Relaxed structures: amorphous Ge19Sb7S61Se13

A learned potential made each cell by melting and quenching, and DFT then relaxed it at 0 K.

A cell of the glass, with its volume free (Ge19S60Sb6Se13), relaxed in r2SCAN+rVV10:
98
Lattice="14.0656 0 0 0 14.0656 0 0 0 14.0656" pbc="T T T"
S 0.289 6.328 0.029
S 12.515 11.636 0.194
S 13.653 2.389 0.397
S 4.428 11.76 0.518
Ge 11.492 1.899 0.573
Ge 5.662 4.967 0.555
Ge 3.374 13.657 0.99
S 10.305 3.704 1.227
S 3.743 4.343 1.402
S 1.259 13.223 1.545
Se 11.972 7.119 1.748
S 0.837 5.659 1.775
S 1.96 9.379 1.797
S 9.343 9.758 1.752
Ge 7.286 10.68 1.753
S 5.757 9.05 1.907
S 11.277 0.181 1.979
S 7.073 5.856 2.085
Ge 3.964 10.365 2.17
Se 4.416 0.7 2.796
S 6.928 4.146 3.228
S 13.538 6.374 3.156
S 10.36 6.585 3.179
S 7.363 12.212 3.367
Ge 9.562 8.622 3.649
S 8.536 1.415 3.8
Ge 10.79 1.352 3.811
Sb 4.147 4.036 3.905
Ge 5.316 12.894 3.951
S 11.835 3.27 4.056
S 3.817 11.259 4.2
S 0.3 0.869 4.255
S 4.716 6.326 4.533
S 7.655 8.271 4.714
Se 1.597 4.649 4.806
Se 8.138 4.584 5.063
S 11.006 9.617 5.09
S 0.89 13.283 5.229
S 8.093 2.397 5.516
S 11.255 0.329 5.729
S 9.691 10.933 5.971
S 5.727 13.764 5.991
Sb 12.849 2.219 6.115
Sb 2.886 6.449 6.13
S 13.872 7.611 6.191
S 12.194 6.546 6.638
Ge 8.237 9.345 6.604
Sb 13.202 12.22 6.625
S 3.81 13.647 6.699
Sb 2.699 1.858 6.899
S 4.815 3.219 6.938
S 1.174 10.899 7.356
Se 6.272 10.218 7.614
S 11.049 3.418 7.677
S 5.484 8.157 7.911
Se 3.979 4.931 8.032
Ge 0.212 9.008 7.956
Se 9.212 7.748 8.062
S 0.588 4.401 8.202
Ge 12.483 4.947 8.25
Se 13.288 14.026 8.59
S 12.34 9.282 9.008
S 11.067 14.06 8.97
Ge 7.185 7.512 9.236
S 1.564 7.688 9.209
S 2.501 1.527 9.342
S 10.431 12.183 9.26
S 6.304 13.957 9.263
S 4.645 12.8 9.542
Ge 0.978 3.025 9.964
S 7.008 5.465 10.117
Se 11.591 5.747 10.33
S 6.019 1.321 10.732
Ge 12.657 7.826 10.679
S 13.159 2.215 10.771
S 13.961 11.284 10.94
S 0.794 7.83 11.098
S 7.161 8.719 11.133
Se 10.072 11.83 11.421
S 5.147 11.97 11.37
S 10.083 2.955 11.847
S 1.714 4.123 11.762
S 0.826 12.827 11.945
Ge 7.093 6.674 12.003
Ge 12.124 10.878 12.201
Ge 5.483 13.946 12.4
S 11.752 8.661 12.516
Sb 13.454 3.99 12.56
S 10.429 1.165 12.789
S 3.616 0.849 13.228
Se 9.1 6.333 13.202
S 5.201 6.572 13.174
Ge 8.977 3.992 13.514
Se 6.774 3.1 13.659
Se 7.771 11.662 13.675
S 1.644 9.789 13.896
S 7.151 13.743 13.926
Ge 0.666 11.864 13.952

A cell of the glass, with its volume free (Ge19S62Sb8Se13), relaxed in r2SCAN+rVV10:
102
Lattice="14.1044 0 0 0 14.1044 0 0 0 14.1044" pbc="T T T"
Ge 3.56 0.433 0.13
Se 9.868 1.797 0.189
S 8.25 4.694 0.343
S 4.351 2.51 0.504
S 0.062 4.074 0.535
S 5.415 7.061 0.758
Se 6.282 10.739 0.818
Se 13.692 11.589 1.225
Se 13.302 2.164 1.256
S 2.967 9.736 1.296
S 9.674 11.885 1.414
Ge 7.094 6.028 1.731
Ge 1.827 7.883 1.72
S 3.444 13.133 1.819
S 13.705 8.071 1.947
S 11.272 2.36 1.958
Sb 5.13 8.963 2.345
Ge 7.686 11.708 2.418
S 12.901 13.269 2.418
S 7.103 13.888 2.623
S 8.147 7.678 2.825
S 6.132 4.441 2.948
Ge 13.6 10.034 3.008
Ge 11.024 12.297 3.147
Ge 5.014 13.704 3.312
Sb 8.098 3.067 3.47
S 2.699 6.961 3.549
S 2.474 1.912 3.57
S 11.597 10.27 3.993
S 9.749 4.789 4.127
Se 4.538 1.714 4.33
S 8.064 10.642 4.322
S 1.217 10.338 4.387
S 4.607 11.836 4.475
Se 9.927 13.834 4.603
Se 14.036 5.248 4.712
Ge 8.566 6.584 4.727
S 1.41 0.703 4.806
Ge 1.615 8.255 5.084
S 12.405 2.381 5.342
S 7.46 2.45 5.776
S 6.624 6.217 5.759
S 13.838 7.153 5.765
Sb 6.266 10.949 6.045
S 13.292 12.955 6.019
Ge 11.657 0.396 6.08
S 1.344 4.173 6.077
S 9.87 7.719 6.067
Ge 0.35 2.183 6.184
S 3.349 8.301 6.471
Ge 7.143 4.374 6.9
Se 10.442 10.924 7.042
Sb 10.763 5.616 7.146
S 7.591 12.803 7.294
S 3.707 11.758 7.537
S 13.948 9.697 7.645
Ge 12.795 11.47 7.613
S 10.64 0.894 7.982
S 5.191 4.314 8.001
S 4.218 0.918 8.19
S 0.438 1.235 8.215
S 8.759 4.724 8.367
Sb 2.948 9.593 8.524
S 12.788 4.066 8.915
S 5.36 8.917 8.916
S 9.565 10.493 8.968
S 11.302 7.08 9.086
S 7.687 12.034 9.101
Ge 5.209 2.541 9.34
Sb 12.486 1.68 9.478
S 12.675 12.538 9.613
Sb 4.425 12.981 9.565
S 7.117 1.62 10.173
S 2.021 12.791 10.226
Ge 11.827 5.395 10.437
S 8.104 7.336 10.505
Ge 11.174 11.238 10.554
S 2.758 6.935 10.688
Ge 4.867 7.761 10.714
S 0.172 9.633 10.797
S 4.057 3.287 11.104
Se 1.553 0.586 11.183
S 6.497 6.289 11.195
S 10.153 4.469 11.545
Se 12.183 9.289 11.463
S 8.348 9.014 11.722
S 13.428 6.037 11.908
S 7.366 2.631 11.95
S 9.956 12.285 12.115
Se 0.192 4.061 12.421
S 4.554 9.165 12.43
Ge 5.265 2.155 12.6
Ge 2.567 8.161 12.575
S 1.17 9.935 12.565
S 5.01 14.023 12.586
S 11.217 1.127 12.735
S 11.556 13.23 13.019
Se 1.325 0.166 13.478
S 8.608 8.448 13.653
Sb 10.631 5.14 13.912
Se 10.664 7.744 14.001
S 2.116 6.548 14.069

A cell of the glass, with its volume free (Ge19S60Sb6Se13), relaxed in r2SCAN+rVV10:
98
Lattice="13.9233 0 0 0 13.9233 0 0 0 13.9233" pbc="T T T"
S 6.533 0.969 0.546
S 8.808 4.089 0.795
Sb 12.779 9.654 0.834
Se 2.46 5.48 0.972
Se 12.243 4.175 1.054
S 6.12 7.487 1.592
Se 0.581 6.653 1.8
S 4.721 11.505 1.838
S 10.188 0.951 1.918
S 1.015 2.738 2.079
S 8.852 4.954 2.619
S 4.773 3.378 2.783
Se 11.239 13.227 3.007
Se 1.489 8.383 3.132
Se 6.224 10.535 3.117
Sb 3.43 13.173 3.118
S 11.645 7.215 3.182
S 5.4 8.484 3.245
S 0.403 1.214 3.296
Sb 2.507 4.361 3.296
Sb 11.333 4.775 3.487
S 9.532 12.487 4.27
S 5.396 13.902 4.364
Se 12.633 10.414 4.471
Ge 5.06 2.154 4.636
S 10.847 2.179 4.602
Sb 6.749 5.148 4.623
S 2.17 11.739 4.716
S 9.003 9.038 4.774
Ge 13.18 2.272 4.906
S 13.464 4.455 4.877
Ge 12.679 8.079 4.967
S 0.944 7.593 5.112
Ge 10.435 10.68 5.283
S 6.98 2.863 5.489
S 9.151 5.443 5.651
S 3.278 2.526 5.949
S 4.908 5.936 6.134
Ge 9.564 7.521 6.324
S 10.235 2.355 6.512
S 7.455 12.193 6.624
Ge 3.046 11.214 6.696
Se 13.746 1.116 6.834
S 4.817 9.829 6.772
S 11.749 7.466 6.881
Ge 4.012 4.241 7.258
S 10.553 10.781 7.534
S 1.445 9.96 7.657
S 12.074 12.116 7.795
Ge 5.725 11.554 7.861
S 3.922 12.904 7.868
Se 8.413 13.685 7.938
Ge 12.011 2.23 8.009
S 2.171 5.215 8.04
S 8.282 8.012 8.045
S 12.619 4.304 8.445
Se 5.304 3.109 8.841
Ge 13.9 11.189 8.802
S 8.894 4.392 9.234
S 0.82 13.181 9.441
Ge 9.034 6.581 9.618
S 10.95 1.443 9.685
S 6.499 11.093 9.903
Ge 8.221 12.516 10.008
Ge 1.859 4.599 10.179
S 5.94 6.776 10.246
S 11.088 6.844 10.235
Sb 11.092 4.224 10.401
S 13.193 9.838 10.421
S 1.186 2.482 10.464
Ge 5.34 4.649 10.641
S 0.149 6.016 10.686
Se 10.212 11.473 10.714
S 2.975 10.141 10.772
S 7.864 0.477 11.183
S 4.506 0.661 11.194
S 13.741 13.573 11.193
S 7.649 7.081 11.314
S 3.401 5.176 11.616
Ge 1.071 9.344 11.669
Ge 2.523 1.43 11.956
S 6.586 3.7 12.231
S 0.829 7.146 12.248
Se 4.043 10.8 12.606
S 1.284 13.575 12.62
Ge 5.342 1.93 12.828
S 5.616 9.295 12.798
S 11.751 8.231 13.029
Ge 9.931 10.97 13.007
Ge 8.154 13.88 13.319
S 9.835 8.783 13.565
S 10.209 0.77 13.816
S 3.38 2.376 13.8
Se 10.464 5.235 13.823
S 1.083 10.074 13.788
S 11.852 11.742 13.79
S 4.871 7.706 13.909
S 8.033 11.748 13.916

A cell of the glass, with its volume free (Ge19S62Sb8Se13), relaxed in r2SCAN+rVV10:
102
Lattice="14.3792 0 0 0 14.3792 0 0 0 14.3792" pbc="T T T"
Ge 8.176 3.692 0.062
Sb 4.736 2.459 0.247
S 11.414 9.123 0.198
S 7.107 1.808 0.569
S 3.398 10.981 0.646
Ge 14.142 3.877 0.707
Se 10.806 13.154 0.768
S 6.726 9.977 0.901
Ge 3.483 8.761 0.996
S 5.171 4.717 1.145
Sb 0.888 6.783 1.259
S 5.686 8.244 1.286
S 9.535 4.285 1.744
S 10.884 2.683 1.885
Se 0.041 10.681 1.881
Ge 5.235 11.296 1.894
Se 5.847 13.543 1.916
S 1.491 4.553 1.994
S 12.671 3.463 2.413
Se 13.109 7.068 2.748
S 11.613 13.771 2.69
S 2.425 8.086 2.811
Ge 13.066 9.367 3.31
S 10.953 10.096 3.255
S 2.284 13.04 3.731
Se 3.628 2.009 3.846
Se 8.477 0.842 3.926
Sb 8.779 7.945 3.921
S 4.884 10.39 3.905
Ge 6.934 13.421 4.037
S 7.022 6.218 4.124
S 8.204 11.561 4.072
S 10.696 6.39 4.237
Se 3.55 5.496 4.416
Sb 10.514 12.345 4.407
Ge 2.142 0.582 4.909
Ge 3.889 12.081 4.971
S 0.078 1.446 5.133
S 9.803 0.114 5.489
S 6.412 3.035 5.505
Se 13.92 9.453 5.489
S 13.509 11.629 5.689
S 5.481 13.437 5.785
Sb 4.028 3.524 5.975
Ge 7.182 5.034 6.016
Sb 4.455 7.334 5.991
Ge 10.281 6.55 6.433
Se 8.985 8.545 6.456
Se 2.498 10.896 6.467
S 11.676 11.818 6.533
S 9.144 4.734 7.038
S 2.533 0.311 7.115
Ge 0.591 1.401 7.322
S 2.422 6.992 7.416
S 5.727 5.849 7.503
S 12.125 6.535 7.663
S 0.839 3.494 8.08
S 5.539 9.594 8.085
S 8.287 1.431 8.252
S 13.346 0.293 8.431
Ge 3.686 10.775 8.457
S 14.257 12.854 8.692
Se 5.066 1.964 8.972
Sb 11.341 8.373 9.119
S 13.578 9.406 9.103
S 8.316 13.945 9.115
S 7.13 2.63 9.431
S 4.153 12.71 9.381
Ge 2.726 7.533 9.525
S 7.893 8.003 9.869
S 2.371 9.742 9.948
Ge 5.822 8.836 10.174
Ge 1.161 3.088 10.277
S 9.838 13.843 10.462
S 1.073 6.436 10.62
S 4.597 7.017 10.636
S 14.351 12.561 10.72
S 2.107 1.117 10.783
Ge 13.235 10.614 10.932
Ge 4.322 1.436 11.165
S 13.467 3.015 11.208
S 2.232 4.836 11.236
S 11.742 7.091 11.218
S 10.992 10.615 11.302
S 8.075 6.76 11.465
Sb 3.888 11.852 11.671
S 5.925 10.388 11.764
S 9.084 0.057 12.3
S 4.895 3.252 12.305
S 9.224 3.461 12.455
Ge 10.844 8.67 12.473
Se 5.193 14.026 12.473
S 13.626 1.555 12.629
S 0.018 9.855 12.69
S 10.18 1.677 12.868
Se 8.635 8.077 13.138
S 13.828 5.659 13.825
S 2.359 7.61 13.843
S 12.529 12.723 13.851
S 0.649 2.109 14.016
S 6.694 5.38 14.319
Ge 13.068 10.59 14.332

A cell of the glass, with its volume free (Ge19S60Sb6Se13), relaxed in r2SCAN+rVV10:
98
Lattice="14.0701 0 0 0 14.0701 0 0 0 14.0701" pbc="T T T"
Ge 6.946 6.966 0.049
S 6.859 9.192 0.203
Ge 4.724 9.72 0.289
S 1.12 10.612 0.534
S 0.195 5.587 0.621
S 9.282 13.93 0.738
Ge 10.546 12.077 0.804
Sb 5.206 13.169 0.775
Se 2.719 13.82 1.093
S 13.095 2.011 1.64
S 6.434 5.479 1.68
S 9.602 10.267 1.703
S 10.112 4.292 1.781
Sb 2.098 8.693 1.832
S 12.617 8.192 1.961
S 12.407 12.054 2.041
S 1.35 6.224 2.174
Se 4.152 9.979 2.602
Ge 11.588 10.068 2.668
Sb 2.669 1.662 2.801
Ge 8.384 5.334 2.766
Se 6.407 1.29 2.938
Se 0.118 1.038 3.235
S 8.94 7.458 3.175
S 6.796 11.545 3.488
S 9.744 13.785 3.995
Ge 13.331 8.189 4.101
S 1.236 9.193 4.141
Ge 7.501 13.602 4.181
S 8.357 3.882 4.462
Sb 0.698 4.748 4.544
S 11.801 9.672 4.849
S 3.31 0.451 4.868
S 2.799 5.86 5.027
Ge 5.307 1.409 5.072
S 6.51 10.536 5.246
Ge 8.276 7.588 5.282
S 13.151 6.424 5.428
S 6.268 6.68 5.688
S 11.756 2.483 5.778
S 8.297 9.76 5.861
S 10.347 13.569 5.934
S 4.954 3.419 5.951
Ge 6.894 4.547 5.996
S 9.952 6.563 6.303
Se 6.757 0.036 6.363
S 1.212 3.241 6.47
S 10.305 1.401 6.729
Ge 13.583 1.937 6.979
S 0.062 13.827 6.951
Sb 2.606 7.149 7.147
S 4.052 11.131 7.567
S 7.78 4.11 8.015
S 10.699 9.506 7.954
S 0.25 10.638 8.03
Ge 9.112 5.892 8.244
S 0.797 6.076 8.404
S 4.219 5.832 8.517
Se 5.493 9.829 8.568
S 7.264 11.273 8.732
S 3.255 12.454 8.899
S 11.153 5.574 9.147
Ge 12.339 10.546 9.062
Ge 13.372 13.896 9.059
S 13.078 2.021 9.171
Se 7.782 7.53 9.314
Se 11.356 12.69 9.338
Ge 2.409 4.992 9.521
S 5.827 1.611 9.683
S 2.477 2.765 9.843
Ge 9.494 9.079 9.774
Ge 1.459 11.436 9.79
S 8.207 10.839 10.465
S 12.729 8.956 10.601
Se 11.165 4.064 10.741
S 0.595 13.235 10.772
Se 4.45 2.859 10.874
S 8.81 0.653 11.031
Se 2.049 9.715 11.325
Sb 6.475 13.814 11.262
S 7.503 4.867 11.465
S 2.086 5.974 11.534
S 10.906 8.67 11.489
Se 5.775 6.055 12.255
S 11.818 1.398 12.549
S 11.671 5.051 12.642
S 10.904 11.934 12.68
Ge 10.077 14.01 12.689
S 8.167 3.63 12.94
S 0.41 9.927 12.886
S 2.796 4.715 12.972
S 4.466 11.545 13.104
S 5.845 0.912 13.298
S 9.122 7.106 13.728
Ge 9.741 4.984 13.771
S 3.457 8.001 13.808
Se 13.326 0.599 13.896
S 1.126 3.93 13.882

A cell of the glass, with its volume free (Ge19S62Sb8Se13), relaxed in r2SCAN+rVV10:
102
Lattice="14.1859 0 0 0 14.1859 0 0 0 14.1859" pbc="T T T"
Se 4.641 12.377 0.34
S 6.977 8.938 0.374
S 10.217 10.119 0.364
S 4.775 2.008 0.539
S 5.337 5.612 0.647
Se 0.979 2.56 0.65
Sb 13.03 12.198 0.78
S 7.488 13.972 0.803
S 12.416 7.717 0.902
Ge 2.609 12.143 1.536
S 10.316 1.795 1.704
Se 9.441 5.762 1.743
S 12.942 4.335 1.916
Sb 5.314 0.106 2.048
S 2.088 6.453 2.182
Se 2.395 0.077 2.449
Ge 8.87 0.171 2.425
Ge 11.684 6.121 2.376
S 13.219 14.069 2.403
Ge 4.26 6.074 2.551
Ge 6.792 9.189 2.587
Ge 9.358 3.591 2.662
S 13.196 10.703 2.739
S 10.013 12.442 2.651
S 7.139 3.299 2.848
S 2.828 10.389 2.939
S 6.418 11.297 3.315
S 8.904 9.081 3.402
Sb 1.685 4.37 3.481
S 4.155 4.223 3.762
Se 5.3 7.816 3.818
Ge 8.582 11.228 3.908
Ge 13.431 12.519 3.984
S 7.992 0.295 4.519
Ge 7.853 2.498 4.816
S 9.919 3.328 4.825
Se 11.951 5.851 4.776
Ge 2.492 11.061 5.032
Se 13.259 2.041 5.167
S 8.229 6.345 5.297
S 12.797 9.263 5.411
S 1.022 12.675 5.37
S 1.268 5.759 5.506
S 11.814 12.905 5.508
S 1.217 2.085 5.751
Se 10.252 7.086 5.807
S 2.192 9.092 6.129
S 8.705 11.765 6.148
S 5.02 13.319 6.252
S 4.179 11.48 6.487
S 6.704 2.983 6.621
Ge 11.986 10.993 6.582
S 5.192 6.243 6.826
Ge 1.198 4.054 6.891
Ge 7.207 5.184 6.935
Ge 0.176 9.216 6.991
S 9.846 10.379 7.099
S 3.889 0.53 7.25
Ge 12.638 2.068 7.49
S 10.397 2.122 7.77
S 3.137 3.797 8.049
S 14.042 7.312 8.098
S 13.532 4.026 8.183
S 13.61 10.969 8.18
S 4.025 5.625 8.383
S 13.327 0.356 8.676
S 10.057 5.133 8.936
S 8.03 5.518 9.019
S 4.097 0.312 9.287
S 10.396 3.209 9.531
S 7.709 13.684 9.48
S 7.349 1.51 9.598
Sb 11.41 9.178 9.972
S 2.352 13.659 9.989
Sb 0.913 1.519 10.053
Ge 0.355 7.797 10.217
Se 9.732 13.402 10.308
S 5.041 8.615 10.516
S 1.439 9.752 10.546
S 2.045 6.458 10.877
S 9.258 9.206 11.182
S 12.679 7.521 11.353
Ge 3.012 8.43 11.42
S 12.152 11.07 11.372
S 6.673 1.946 11.491
Se 5.858 6.895 11.627
Se 3.17 2.805 11.774
S 13.915 4.447 12.021
S 14.127 0.424 12.163
Ge 10.186 10.827 12.4
S 9.238 12.845 12.416
S 12.281 1.076 12.527
Se 10.674 4.632 12.458
S 8.266 2.094 12.782
S 8.679 4.063 13.162
Sb 1.927 4.499 13.222
Sb 12.653 3.327 13.727
Sb 2.841 0.888 13.809
Ge 5.329 7.611 13.847
Se 3.227 8.717 13.766
S 10.681 8.141 14.121
S 1.116 11.736 14.108
